Relaxed surfaces of CdZn7Rh8Sb8 (R-3m)

Miller indices refer to the conventional cell with roughly a = 8.6 Å, c = 20.6 Å. A slab's termination, or an adsorbate's site, needn't be the most stable one. Unless it was free, the lattice is the bulk crystal's, which may come from another functional.

A (0001) slab (2 Cd, 16 Rh, 16 Sb and 14 Zn atoms), relaxed in RPBE with the first 28 atoms held:
48
Lattice="8.8675 0 0 -4.4338 7.6795 0 0 0 28.4564" pbc="T T F"
Zn 0 2.56 10.709
Zn 4.434 2.56 10.709
Zn -2.217 6.4 10.709
Zn 2.217 6.4 10.709
Rh 0 5.12 11.462
Rh 2.223 1.283 11.592
Rh 6.645 1.283 11.592
Rh 4.434 5.113 11.592
Sb 4.434 0.013 12.539
Sb 2.228 3.833 12.539
Sb 6.639 3.833 12.539
Sb 0 0 12.624
Zn 2.217 1.28 14.228
Zn 6.651 1.28 14.228
Cd 0 5.12 14.228
Zn 4.434 5.12 14.228
Sb 4.434 2.56 15.832
Sb 0 2.546 15.918
Sb -2.228 6.406 15.918
Sb 2.228 6.406 15.918
Rh 2.211 1.276 16.864
Rh 6.657 1.276 16.864
Rh 4.434 5.127 16.864
Rh 0 5.12 16.995
Zn 0 0 17.747
Zn 4.434 0 17.747
Zn -2.217 3.84 17.747
Zn 2.217 3.84 17.747
Cd -4.407 7.664 6.937
Zn 2.037 3.944 7.376
Sb -0.172 5.219 8.778
Sb 2.28 1.22 8.867
Sb 6.587 1.316 8.869
Sb 4.517 5.095 8.867
Rh 4.441 0.012 9.892
Rh 2.248 3.822 9.883
Rh 6.644 3.827 9.892
Rh 8.862 0.003 9.953
Rh 4.46 2.545 18.504
Rh 0 2.555 18.649
Rh -2.271 6.431 18.561
Rh 2.221 6.402 18.649
Sb 6.64 1.286 19.54
Sb 2.328 1.222 19.597
Sb 4.539 5.052 19.597
Sb -0.176 5.221 19.629
Zn 0.972 3.103 21.088
Zn 2.232 5.286 21.088

A (0001) slab with H added as an adsorbate (2 Cd, 1 H, 16 Rh, 16 Sb and 14 Zn atoms), relaxed in RPBE with the first 38 atoms held:
49
Lattice="8.8675 0 0 -4.4338 7.6795 0 0 0 28.4564" pbc="T T F"
Zn 0.972 3.103 6.118
Zn 2.232 5.286 6.118
Sb 2.328 1.222 7.61
Sb 4.539 5.052 7.61
Sb -0.176 5.221 7.578
Sb 6.64 1.286 7.667
Rh 0 2.555 8.557
Rh -2.271 6.431 8.645
Rh 2.221 6.402 8.557
Rh 4.46 2.545 8.703
Zn 0 0 9.459
Zn 4.434 0 9.459
Zn -2.217 3.84 9.459
Zn 2.217 3.84 9.459
Rh 0 5.12 10.212
Rh 2.211 1.276 10.342
Rh 6.657 1.276 10.342
Rh 4.434 5.127 10.342
Sb 0 2.546 11.289
Sb -2.228 6.406 11.289
Sb 2.228 6.406 11.289
Sb 4.434 2.56 11.374
Zn 2.217 1.28 12.978
Zn 6.651 1.28 12.978
Cd 0 5.12 12.978
Zn 4.434 5.12 12.978
Sb 0 0 14.582
Sb 4.434 0.013 14.668
Sb 2.228 3.833 14.668
Sb 6.639 3.833 14.668
Rh 2.223 1.283 15.614
Rh 6.645 1.283 15.614
Rh 4.434 5.113 15.614
Rh 0 5.12 15.745
Zn 0 2.56 16.497
Zn 4.434 2.56 16.497
Zn -2.217 6.4 16.497
Zn 2.217 6.4 16.497
Rh 4.426 0.005 17.347
Rh 8.861 0 17.263
Rh 6.642 3.828 17.334
Rh 2.237 3.84 17.403
Sb 2.195 1.239 18.322
Sb 6.651 1.268 18.329
Sb 4.491 5.157 18.285
Sb -0.05 5.13 18.396
Zn 2.318 3.924 19.94
Cd -0.251 2.357 20.643
H 2.622 4.101 21.452

A (0001) slab with H added as an adsorbate (2 Cd, 1 H, 16 Rh, 16 Sb and 14 Zn atoms), relaxed in RPBE with the first 38 atoms held:
49
Lattice="8.8675 0 0 -4.4338 7.6795 0 0 0 28.4564" pbc="T T F"
Zn 0.972 3.103 6.118
Zn 2.232 5.286 6.118
Sb 2.328 1.222 7.61
Sb 4.539 5.052 7.61
Sb -0.176 5.221 7.578
Sb 6.64 1.286 7.667
Rh 0 2.555 8.557
Rh -2.271 6.431 8.645
Rh 2.221 6.402 8.557
Rh 4.46 2.545 8.703
Zn 0 0 9.459
Zn 4.434 0 9.459
Zn -2.217 3.84 9.459
Zn 2.217 3.84 9.459
Rh 0 5.12 10.212
Rh 2.211 1.276 10.342
Rh 6.657 1.276 10.342
Rh 4.434 5.127 10.342
Sb 0 2.546 11.289
Sb -2.228 6.406 11.289
Sb 2.228 6.406 11.289
Sb 4.434 2.56 11.374
Zn 2.217 1.28 12.978
Zn 6.651 1.28 12.978
Cd 0 5.12 12.978
Zn 4.434 5.12 12.978
Sb 0 0 14.582
Sb 4.434 0.013 14.668
Sb 2.228 3.833 14.668
Sb 6.639 3.833 14.668
Rh 2.223 1.283 15.614
Rh 6.645 1.283 15.614
Rh 4.434 5.113 15.614
Rh 0 5.12 15.745
Zn 0 2.56 16.497
Zn 4.434 2.56 16.497
Zn -2.217 6.4 16.497
Zn 2.217 6.4 16.497
Rh 0.006 0.008 17.253
Rh 4.452 0.034 17.327
Rh 2.263 3.813 17.35
Rh 6.622 3.842 17.473
Sb 2.233 1.145 18.317
Sb 4.388 5.189 18.304
Sb 6.657 1.212 18.352
Sb -0.091 5.263 18.398
H 6.551 3.745 19.074
Zn 1.43 3.402 19.721
Cd -0.538 1.919 20.855

A (0001) slab with H added as an adsorbate (2 Cd, 1 H, 16 Rh, 16 Sb and 14 Zn atoms), relaxed in RPBE with the first 38 atoms held:
49
Lattice="8.8675 0 0 -4.4338 7.6795 0 0 0 28.4564" pbc="T T F"
Zn 0.972 3.103 6.118
Zn 2.232 5.286 6.118
Sb 2.328 1.222 7.61
Sb 4.539 5.052 7.61
Sb -0.176 5.221 7.578
Sb 6.64 1.286 7.667
Rh 0 2.555 8.557
Rh -2.271 6.431 8.645
Rh 2.221 6.402 8.557
Rh 4.46 2.545 8.703
Zn 0 0 9.459
Zn 4.434 0 9.459
Zn -2.217 3.84 9.459
Zn 2.217 3.84 9.459
Rh 0 5.12 10.212
Rh 2.211 1.276 10.342
Rh 6.657 1.276 10.342
Rh 4.434 5.127 10.342
Sb 0 2.546 11.289
Sb -2.228 6.406 11.289
Sb 2.228 6.406 11.289
Sb 4.434 2.56 11.374
Zn 2.217 1.28 12.978
Zn 6.651 1.28 12.978
Cd 0 5.12 12.978
Zn 4.434 5.12 12.978
Sb 0 0 14.582
Sb 4.434 0.013 14.668
Sb 2.228 3.833 14.668
Sb 6.639 3.833 14.668
Rh 2.223 1.283 15.614
Rh 6.645 1.283 15.614
Rh 4.434 5.113 15.614
Rh 0 5.12 15.745
Zn 0 2.56 16.497
Zn 4.434 2.56 16.497
Zn -2.217 6.4 16.497
Zn 2.217 6.4 16.497
Rh 0.003 0.002 17.312
Rh 4.418 0.013 17.318
Rh 2.244 3.825 17.345
Rh 6.655 3.802 17.325
Sb 2.253 1.286 18.301
Sb 6.585 1.28 18.329
Sb 4.558 5.121 18.334
Sb -0.176 5.222 18.416
Zn 2.176 4.67 19.777
Cd 8.806 0.051 20.105
H 0.063 0.125 21.805

A (0001) slab with H added as an adsorbate (2 Cd, 1 H, 16 Rh, 16 Sb and 14 Zn atoms), relaxed in RPBE with the first 38 atoms held:
49
Lattice="8.8675 0 0 -4.4338 7.6795 0 0 0 28.4564" pbc="T T F"
Cd -4.407 7.664 5.687
Zn 2.037 3.944 6.126
Sb -0.172 5.219 7.528
Sb 2.28 1.22 7.617
Sb 6.587 1.316 7.619
Sb 4.517 5.095 7.617
Rh 4.441 0.012 8.642
Rh 2.248 3.822 8.633
Rh 6.644 3.827 8.642
Rh 8.862 0.003 8.703
Zn 0 2.56 9.459
Zn 4.434 2.56 9.459
Zn -2.217 6.4 9.459
Zn 2.217 6.4 9.459
Rh 0 5.12 10.212
Rh 2.223 1.283 10.342
Rh 6.645 1.283 10.342
Rh 4.434 5.113 10.342
Sb 4.434 0.013 11.289
Sb 2.228 3.833 11.289
Sb 6.639 3.833 11.289
Sb 0 0 11.374
Zn 2.217 1.28 12.978
Zn 6.651 1.28 12.978
Cd 0 5.12 12.978
Zn 4.434 5.12 12.978
Sb 4.434 2.56 14.582
Sb 0 2.546 14.668
Sb -2.228 6.406 14.668
Sb 2.228 6.406 14.668
Rh 2.211 1.276 15.614
Rh 6.657 1.276 15.614
Rh 4.434 5.127 15.614
Rh 0 5.12 15.745
Zn 0 0 16.497
Zn 4.434 0 16.497
Zn -2.217 3.84 16.497
Zn 2.217 3.84 16.497
Rh 4.46 2.545 17.245
Rh -2.28 6.436 17.308
Rh -0.007 2.555 17.406
Rh 2.217 6.408 17.406
Sb 2.357 1.21 18.339
Sb 6.623 1.296 18.302
Sb 4.564 5.033 18.339
Sb -0.206 5.239 18.353
Zn 0.861 3.031 19.728
Zn 2.239 5.418 19.728
H 1.712 4.131 20.803

A (0001) slab with H added as an adsorbate (2 Cd, 1 H, 16 Rh, 16 Sb and 14 Zn atoms), relaxed in RPBE with the first 38 atoms held:
49
Lattice="8.8675 0 0 -4.4338 7.6795 0 0 0 28.4564" pbc="T T F"
Cd -4.407 7.664 5.687
Zn 2.037 3.944 6.126
Sb -0.172 5.219 7.528
Sb 2.28 1.22 7.617
Sb 6.587 1.316 7.619
Sb 4.517 5.095 7.617
Rh 4.441 0.012 8.642
Rh 2.248 3.822 8.633
Rh 6.644 3.827 8.642
Rh 8.862 0.003 8.703
Zn 0 2.56 9.459
Zn 4.434 2.56 9.459
Zn -2.217 6.4 9.459
Zn 2.217 6.4 9.459
Rh 0 5.12 10.212
Rh 2.223 1.283 10.342
Rh 6.645 1.283 10.342
Rh 4.434 5.113 10.342
Sb 4.434 0.013 11.289
Sb 2.228 3.833 11.289
Sb 6.639 3.833 11.289
Sb 0 0 11.374
Zn 2.217 1.28 12.978
Zn 6.651 1.28 12.978
Cd 0 5.12 12.978
Zn 4.434 5.12 12.978
Sb 4.434 2.56 14.582
Sb 0 2.546 14.668
Sb -2.228 6.406 14.668
Sb 2.228 6.406 14.668
Rh 2.211 1.276 15.614
Rh 6.657 1.276 15.614
Rh 4.434 5.127 15.614
Rh 0 5.12 15.745
Zn 0 0 16.497
Zn 4.434 0 16.497
Zn -2.217 3.84 16.497
Zn 2.217 3.84 16.497
Rh 4.437 2.56 17.248
Rh 0 2.531 17.339
Rh -2.258 6.4 17.321
Rh 2.224 6.415 17.371
Sb 2.368 1.203 18.342
Sb 6.617 1.324 18.299
Sb 4.465 5.066 18.332
Sb -0.062 5.277 18.409
Zn 0.629 2.909 19.773
Zn 2.323 6.414 19.905
H 2.341 6.514 21.45

A (0001) slab (2 Cd, 16 Rh, 16 Sb and 14 Zn atoms), relaxed in RPBE with the first 38 atoms held:
48
Lattice="8.8675 0 0 -4.4338 7.6795 0 0 0 28.4564" pbc="T T F"
Zn 0.972 3.103 6.118
Zn 2.232 5.286 6.118
Sb 2.328 1.222 7.61
Sb 4.539 5.052 7.61
Sb -0.176 5.221 7.578
Sb 6.64 1.286 7.667
Rh 0 2.555 8.557
Rh -2.271 6.431 8.645
Rh 2.221 6.402 8.557
Rh 4.46 2.545 8.703
Zn 0 0 9.459
Zn 4.434 0 9.459
Zn -2.217 3.84 9.459
Zn 2.217 3.84 9.459
Rh 0 5.12 10.212
Rh 2.211 1.276 10.342
Rh 6.657 1.276 10.342
Rh 4.434 5.127 10.342
Sb 0 2.546 11.289
Sb -2.228 6.406 11.289
Sb 2.228 6.406 11.289
Sb 4.434 2.56 11.374
Zn 2.217 1.28 12.978
Zn 6.651 1.28 12.978
Cd 0 5.12 12.978
Zn 4.434 5.12 12.978
Sb 0 0 14.582
Sb 4.434 0.013 14.668
Sb 2.228 3.833 14.668
Sb 6.639 3.833 14.668
Rh 2.223 1.283 15.614
Rh 6.645 1.283 15.614
Rh 4.434 5.113 15.614
Rh 0 5.12 15.745
Zn 0 2.56 16.497
Zn 4.434 2.56 16.497
Zn -2.217 6.4 16.497
Zn 2.217 6.4 16.497
Rh -0.001 0.01 17.274
Rh 4.431 0.02 17.341
Rh 6.642 3.821 17.347
Rh 2.235 3.783 17.368
Sb 2.209 1.233 18.293
Sb 4.549 5.178 18.313
Sb 6.652 1.293 18.352
Sb -0.154 5.19 18.393
Zn 2.205 4.58 19.747
Cd 2.342 7.08 20.743
